Relaxed surfaces of WB (Cmcm)

Miller indices refer to the conventional cell with roughly a = 3.2 Å, b = 8.5 Å, c = 3.1 Å. A slab's termination, or an adsorbate's site, needn't be the most stable one. Unless it was free, the lattice is the bulk crystal's, which may come from another functional.

A (111) slab (8 B and 8 W atoms), relaxed in RPBE:
16
Lattice="4.4621 0 0 -1.1417 4.4114 0 0 0 22.0291" pbc="T T F"
B 2.871 4.259 7.397
B 1.81 2.832 7.601
W 1.783 0.432 7.722
W -0.445 2.216 8.018
B 0.647 3.654 9.58
W 2.865 4.321 9.77
W 1.806 1.654 10.142
B -0.431 2.335 10.276
B 2.924 3.104 11.753
W 0.687 3.786 11.887
W 4.09 1.119 12.259
B 1.846 1.785 12.449
W 2.938 3.224 14.011
W 1.852 0.596 14.307
B 0.683 2.608 14.428
B 4.084 1.18 14.632

A (111) slab with H added as an adsorbate (16 B, 1 H and 16 W atoms), relaxed in RPBE with the first 16 atoms held:
33
Lattice="3.3204 4.4114 0 -5.6039 4.4114 0 0 0 22.0291" pbc="T T F"
B -1.591 4.259 6.147
B 2.871 4.259 6.147
B -2.652 2.832 6.351
B 1.81 2.832 6.351
W -3.821 4.844 6.472
W 0.641 4.844 6.472
W -0.445 2.216 6.768
W -1.587 6.627 6.768
B -3.815 3.654 8.33
B 0.647 3.654 8.33
W -1.597 4.321 8.52
W 2.865 4.321 8.52
W -3.798 6.065 8.892
W 0.664 6.065 8.892
B -0.431 2.335 9.026
B -1.573 6.747 9.026
B -1.536 3.097 10.502
B -2.681 7.509 10.508
W -3.773 3.779 10.603
W 0.693 3.781 10.639
W -0.343 1.114 11.023
W -1.531 5.527 11.02
B -3.757 6.194 11.22
B 0.708 6.196 11.191
W -1.524 3.222 12.761
W -2.651 7.644 12.759
W 0.72 5.017 13.048
B 0.692 2.603 13.149
W -3.741 4.997 13.164
B -0.447 7.029 13.232
B -0.381 1.19 13.393
B -1.494 5.596 13.387
H -3.789 4.999 14.911

A (111) slab with H added as an adsorbate (16 B, 1 H and 16 W atoms), relaxed in RPBE with the first 16 atoms held:
33
Lattice="3.3204 4.4114 0 -5.6039 4.4114 0 0 0 22.0291" pbc="T T F"
B -1.591 4.259 6.147
B 2.871 4.259 6.147
B -2.652 2.832 6.351
B 1.81 2.832 6.351
W -3.821 4.844 6.472
W 0.641 4.844 6.472
W -0.445 2.216 6.768
W -1.587 6.627 6.768
B -3.815 3.654 8.33
B 0.647 3.654 8.33
W -1.597 4.321 8.52
W 2.865 4.321 8.52
W -3.798 6.065 8.892
W 0.664 6.065 8.892
B -0.431 2.335 9.026
B -1.573 6.747 9.026
B -1.534 3.091 10.491
B -2.677 7.503 10.489
W -3.754 3.797 10.622
W 0.689 3.778 10.628
W -0.367 1.094 11.018
W -1.514 5.536 11.049
B -3.759 6.206 11.224
B 0.704 6.188 11.188
W -1.498 3.181 12.729
W -2.649 7.706 12.729
W -3.746 4.993 13.09
W 0.724 5.018 13.059
B 0.71 2.615 13.154
B -0.455 7.019 13.216
B -0.352 1.194 13.394
B -1.509 5.574 13.453
H -2.425 5.417 14.437
